Relaxed structures: amorphous Hf50Zr31Si19 oxide

A learned potential made each cell by melting and quenching, and DFT then relaxed it at 0 K.

A cell of the glass, with its volume free (Hf16O66Si7Zr10), relaxed in r2SCAN+rVV10:
99
Lattice="10.5688 0 0 0 10.5688 0 0 0 10.5688" pbc="T T T"
O 3.388 8.076 0.103
O 2.239 10.355 0.088
O 0.532 7.946 0.344
O 5.781 8.71 0.307
O 1.529 2.485 0.391
O 6.947 2.217 0.555
O 9.405 3.063 0.715
O 8.311 7.581 0.782
O 1.122 4.919 0.926
O 4.167 2.092 1.049
Si 7.523 6.112 0.995
Zr 4.572 6.743 1.02
Hf 2.932 3.728 1.127
Hf 4.011 9.888 1.079
Si 5.684 1.781 1.467
O 5.806 0.17 1.722
Hf 7.323 9.202 1.667
Si 0.262 8.033 1.968
O 7.569 4.927 2.111
O 6.441 7.021 2.093
O 8.503 0.799 2.176
O 9.744 9.258 2.192
Zr 8.154 3.007 2.343
O 3.988 5.202 2.349
O 4.259 8.351 2.395
O 10.146 6.676 2.474
O 6.042 2.584 2.811
O 1.601 8.292 2.788
Si 9.812 0.166 2.941
O 0.567 1.068 2.937
Hf 0.565 5.028 2.903
O 3.315 0.078 2.961
O 2.109 3.487 3.042
O 9.661 3.978 3.52
O 6.937 8.754 3.765
Hf 6.342 6.329 4.031
Hf 3.101 8.707 4.047
Hf 2.241 1.366 4.07
O 7.902 2.577 4.328
Zr 3.47 4.717 4.353
O 3.899 2.607 4.5
O 1.608 5.67 4.46
O 4.262 6.739 4.479
O 9.426 10.357 4.475
O 5.703 4.531 4.733
O 8.25 6.029 4.697
O 6.53 0.531 4.919
Hf 5.862 2.473 4.879
O 1.821 10.151 4.96
Si 6.343 9.483 5.107
O 4.743 9.219 5.355
Hf 8.822 4.101 5.473
O 9.918 2.322 5.682
Zr 8.555 0.836 5.887
O 6.293 7.182 5.872
O 2.354 7.832 5.892
O 10.31 7.653 6.139
O 2.215 1.792 6.284
O 0.054 4.492 6.305
O 7.502 9.364 6.336
O 3.127 5.136 6.424
Zr 8.276 7.309 6.368
O 7.4 2.745 6.529
Hf 0.822 9.418 6.56
Zr 1.191 6.115 6.672
Zr 4.298 7.27 6.656
O 5.179 1.81 6.953
O 10.15 0.336 7.081
O 8.146 5.326 7.095
Hf 0.57 2.519 7.26
Si 6.504 2.27 7.817
O 2.458 9.728 7.806
O 5.138 5.728 7.925
Hf 3.456 1.082 7.963
O 5.075 8.478 7.99
O 2.526 6.828 8.257
O 7.299 0.945 8.364
O 1.43 4.123 8.422
Hf 3.415 4.695 8.489
O 7.782 7.56 8.451
O 0.147 8.689 8.491
O 1.544 1.355 8.723
Hf 6.94 5.418 8.686
O 10.456 6.061 8.693
O 9.669 2.73 8.751
O 6.526 3.487 8.839
O 3.754 2.824 8.85
Zr 6.285 9.563 9.055
O 4.689 0.178 9.424
Hf 1.981 8.5 9.363
Hf 9.491 7.518 9.607
Zr 10.467 4.306 9.931
Zr 8.654 1.429 10.14
Si 1.26 1.051 10.301
O 8.591 5.488 10.257
O 3.611 5.187 10.422
O 7.923 10.011 10.396
O 10.35 0.498 10.502
O 6.207 5.948 10.538

A cell of the glass, with its volume free (Hf17O68Si6Zr11), relaxed in r2SCAN+rVV10:
102
Lattice="10.7144 0 0 0 10.7144 0 0 0 10.7144" pbc="T T T"
Hf 2.672 10.133 0.074
O 7.244 9.856 0.315
O 0.814 3.482 0.405
Hf 3.917 4.741 0.387
Hf 0.153 5.372 0.615
Zr 5.649 7.625 0.648
Hf 7.72 3.581 0.745
O 2.89 8.24 0.783
Hf 5.738 0.305 1.183
O 9.47 0.269 1.202
Hf 0.383 1.579 1.226
O 2.19 5.677 1.248
O 3.709 0.702 1.314
O 7.153 1.793 1.542
O 1.133 10.295 1.59
O 0.531 7.503 1.682
Si 2.171 7.234 1.797
O 4.856 6.036 1.891
O 9.471 2.683 2.148
O 4.306 3.395 2.187
O 5.553 9.204 2.173
O 7.213 4.786 2.265
O 9.865 5.262 2.299
Zr 10.3 9.179 2.329
O 7.17 7.477 2.583
O 1.521 2.225 2.735
Hf 3.471 1.694 3.048
O 8.07 9.989 3.084
Si 6.791 8.947 3.195
O 5.587 0.857 3.27
Hf 5.315 4.725 3.315
O 2.713 7.41 3.28
Hf 8.407 6.055 3.402
Zr 8.03 1.442 3.462
Zr 0.031 3.616 3.728
O 9.478 7.757 3.773
O 3.032 10.593 3.936
O 1.15 5.181 3.967
O 0.465 9.599 4.155
O 6.848 3.051 4.329
O 9.812 1.755 4.524
O 3.761 4.698 4.613
O 6.115 9.076 4.662
O 9.033 4.519 4.777
O 6.738 5.53 4.764
Si 1.955 9.823 4.804
Zr 2.36 6.395 4.984
O 4.086 2.032 5.062
O 1.26 2.901 5.243
Zr 5.446 0.519 5.312
O 7.448 0.682 5.375
Si 7.502 4.165 5.354
O 2.375 8.474 5.589
Zr 9.777 8.375 5.73
O 0.352 6.849 6.024
O 4.242 6.778 6.043
Hf 0.297 1.429 6.224
Hf 3.093 3.411 6.172
O 7.977 7.702 6.154
O 1.683 10.639 6.236
Hf 5.742 7.999 6.381
O 9.703 10.347 6.392
O 4.568 9.894 6.544
O 2.219 5.142 6.767
O 7.455 3.816 6.907
Hf 8.15 0.479 7.36
O 9.507 2.052 7.386
O 6.077 1.168 7.496
O 1.981 2.216 7.493
O 4.491 3.956 7.604
Hf 2.684 9.168 7.571
O 6.205 6.481 7.726
Hf 0.636 5.963 7.84
O 9.179 5.779 7.907
O 7.045 9.303 7.862
O 2.191 7.285 8.034
Zr 3.956 6.097 8.106
O 9.873 8.252 8.106
O 4.478 8.255 8.178
Zr 8.966 3.825 8.387
O 0.286 4.042 8.447
Hf 7.887 7.28 8.361
Zr 5.327 10.205 8.717
O 3.325 10.634 8.83
Zr 5.611 2.821 8.997
O 8.9 0.214 9.232
Hf 1.884 2.957 9.344
O 1.267 9.302 9.332
O 2.55 4.979 9.413
O 7.656 2.742 9.467
Si 10.69 8.363 9.505
O 0.268 6.774 9.818
O 5.622 1.078 10.005
O 3.771 2.921 10.061
O 4.59 6.364 10.075
O 7.231 7.246 10.232
O 1.426 1.177 10.281
O 9.156 4.601 10.433
O 5.924 4.118 10.616
O 4.8 9.45 10.571
Si 8.727 10.251 10.649
O 9.68 8.861 10.712

A cell of the glass, with its volume free (Hf16O66Si7Zr10), relaxed in r2SCAN+rVV10:
99
Lattice="10.6995 0 0 0 10.6995 0 0 0 10.6995" pbc="T T T"
O 1.835 1.55 0.148
O 4.669 0.991 0.251
O 0.619 9.274 0.32
O 7.946 1.706 0.431
O 1.244 4.96 0.648
O 7.06 6.936 0.703
Hf 4.505 9.622 0.891
Hf 5.144 6.217 1.105
O 6.457 9.666 1.057
Zr 9.108 3.36 1.212
Zr 2.207 3.174 1.282
O 7.649 4.586 1.39
Hf 8.016 0.088 1.607
O 4.089 4.454 1.643
O 9.924 7.138 1.903
O 4.17 7.737 1.933
O 0.282 2.579 1.986
Hf 0.158 8.88 2.258
Hf 8.106 6.222 2.47
Hf 0.734 5.685 2.607
O 3.614 10.081 2.598
O 9.643 10.407 2.578
O 8.565 1.989 2.785
O 9.653 4.782 2.895
O 1.639 7.569 2.875
O 3.091 1.965 3
O 5.95 5.888 2.957
O 1.274 10.611 3.001
O 2.057 4.35 3.087
O 7.725 8.235 3.124
O 5.679 2.651 3.426
O 6.737 10.622 3.404
Si 2.72 0.463 3.625
Hf 10.579 1.431 3.592
Hf 4.095 3.847 3.637
Zr 3.373 8.186 3.85
Si 6.749 9.106 4.021
Hf 7.176 1.782 4.26
O 5.388 8.255 4.336
O 10.311 8.605 4.418
O 3.74 6.15 4.537
O 7.947 5.907 4.605
O 9.07 0.792 4.923
O 10.67 3.112 4.856
O 0.313 6.003 4.888
Hf 5.975 6.248 4.946
O 3.339 10.163 4.871
O 1.624 1.103 5.025
O 2.928 3.523 5.41
O 5.333 4.36 5.43
Si 0.411 7.541 5.38
Zr 9.307 4.562 5.494
O 7.737 3.275 5.571
O 1.899 8.176 5.584
O 7.226 9.261 5.586
Hf 9.24 9.787 5.809
O 6.216 1.13 6.024
Zr 1.327 2.729 6.415
Hf 3.493 5.203 6.465
Zr 2.14 10.173 6.589
O 10.182 7.757 6.735
O 5.096 6.585 6.765
O 0.142 10.42 6.757
Zr 6.173 2.932 6.963
O 8.759 5.647 7.176
O 10.093 3.254 7.286
Hf 6.197 10.139 7.366
O 4.115 9.511 7.467
O 8.379 10.135 7.617
O 2.27 1.245 7.664
O 1.948 4.271 7.652
O 2.75 6.602 7.753
O 4.725 4.189 7.852
Si 9.586 6.775 7.969
O 6.395 8.235 8.119
O 5.063 1.649 8.281
O 7.695 2.555 8.323
Zr 4.402 7.658 8.383
O 1.18 9.269 8.543
Si 9.349 2.717 8.641
O 0.092 6.116 8.791
Hf 9.915 10.018 8.936
O 9.968 1.251 9.008
O 8.956 7.883 8.97
Hf 1.809 5.538 9.35
O 6.488 10.444 9.297
Hf 3.162 1.257 9.51
Si 4.562 4.199 9.475
O 3.186 3.41 9.888
O 9.553 3.636 9.95
O 4.265 5.742 9.852
Zr 6.321 1.68 9.979
Zr 7.201 8.481 10.046
Si 1.784 8.876 9.991
O 2.332 7.393 10.131
O 3.074 9.891 10.102
O 5.876 3.65 10.155
O 5.079 8.075 10.298
O 8.758 9.805 10.655

A cell of the glass, with its volume free (Hf17O68Si6Zr11), relaxed in r2SCAN+rVV10:
102
Lattice="10.8993 0 0 0 10.8993 0 0 0 10.8993" pbc="T T T"
O 2.161 3.36 0.118
Hf 4.154 3.857 0.159
O 10.448 4.42 0.293
Hf 2.819 6.942 0.297
O 8.94 6.767 0.402
Zr 8.631 8.823 0.51
O 1.944 8.948 0.479
Hf 7.132 5.876 0.568
Zr 5.976 0.82 0.744
O 4.588 10.261 0.848
O 0.97 6.437 1.049
Zr 0.47 10.177 1.184
Hf 9.041 3.177 1.324
O 4.762 2.324 1.378
O 5.541 4.77 1.371
O 3.093 5.144 1.491
O 7.215 10.198 1.505
Zr 1.115 4.435 1.678
Hf 5.6 8.701 1.742
O 7.31 2.108 1.752
O 10.085 8.819 1.813
O 4.055 7.416 2.012
O 9.666 1.215 2.297
O 7.904 4.676 2.33
O 7.124 7.274 2.286
O 1.805 2.651 2.625
O 10.408 3.623 2.823
Zr 5.94 3.32 2.92
O 0.944 10.738 3.225
Hf 3.84 5.841 3.348
Zr 7.933 0.877 3.518
O 5.869 1.008 3.557
O 1.694 5.484 3.561
Zr 0.062 1.82 3.722
O 5.647 9.242 3.67
O 3.967 3.74 3.8
Hf 7.806 6.044 3.799
Si 2.746 2.681 3.95
O 5.783 5.434 3.942
O 3.27 1.229 4.137
O 7.39 2.848 4.267
O 8.122 9.971 4.345
O 0.853 8.325 4.405
O 3.098 9.565 4.535
Si 1.523 9.79 4.478
O 9.61 6.23 4.825
Si 6.827 9.154 4.836
Zr 0.702 6.482 4.933
Hf 4.562 10.858 4.914
O 9.427 1.64 4.984
O 7.06 7.561 5.036
O 1.526 2.921 5.078
O 3.737 6.496 5.208
O 7.433 5.097 5.692
O 0.927 10.543 5.804
Hf 5.579 6.333 6.075
O 6.062 9.839 6.068
Zr 8.049 2.944 6.212
O 4.063 0.735 6.674
O 9.819 4.163 6.692
O 1.367 5.624 6.664
O 6.562 1.895 6.899
Zr 0.903 3.565 6.97
Hf 8.749 6.087 6.967
O 9.712 7.88 7.085
O 5.074 4.839 7.368
Si 0.96 10.736 7.409
O 7.011 7.059 7.525
O 4.416 7.26 7.623
O 1.113 1.431 7.652
O 8.995 1.993 7.955
O 2.633 3.752 8.04
O 7.549 4.228 8.019
O 10.319 10.335 8.002
Hf 2.997 5.79 8.075
Hf 5.234 1.067 8.158
Si 9.604 8.861 8.342
O 2.028 9.911 8.285
Si 6.061 4.53 8.645
O 9.576 5.688 8.773
O 5.09 10.013 8.806
O 0.331 3.43 8.931
Hf 5.798 8.104 8.896
O 8.127 9.393 8.894
Hf 9.255 3.666 9.175
Hf 8.759 0.571 9.319
O 1.624 6.632 9.35
O 5.387 3.27 9.43
Hf 1.823 2.109 9.532
O 3.702 1.255 9.574
O 6.211 5.843 9.622
O 10.241 8.274 9.714
O 6.827 0.88 9.806
O 3.73 5.506 9.941
Zr 3.175 10.032 9.982
O 4.06 8.142 10.115
Hf 10.693 6.384 10.291
O 9.388 2.076 10.513
O 1.435 0.506 10.649
O 7.949 4.168 10.718
O 9.696 10.493 10.849
O 6.595 8.016 10.872
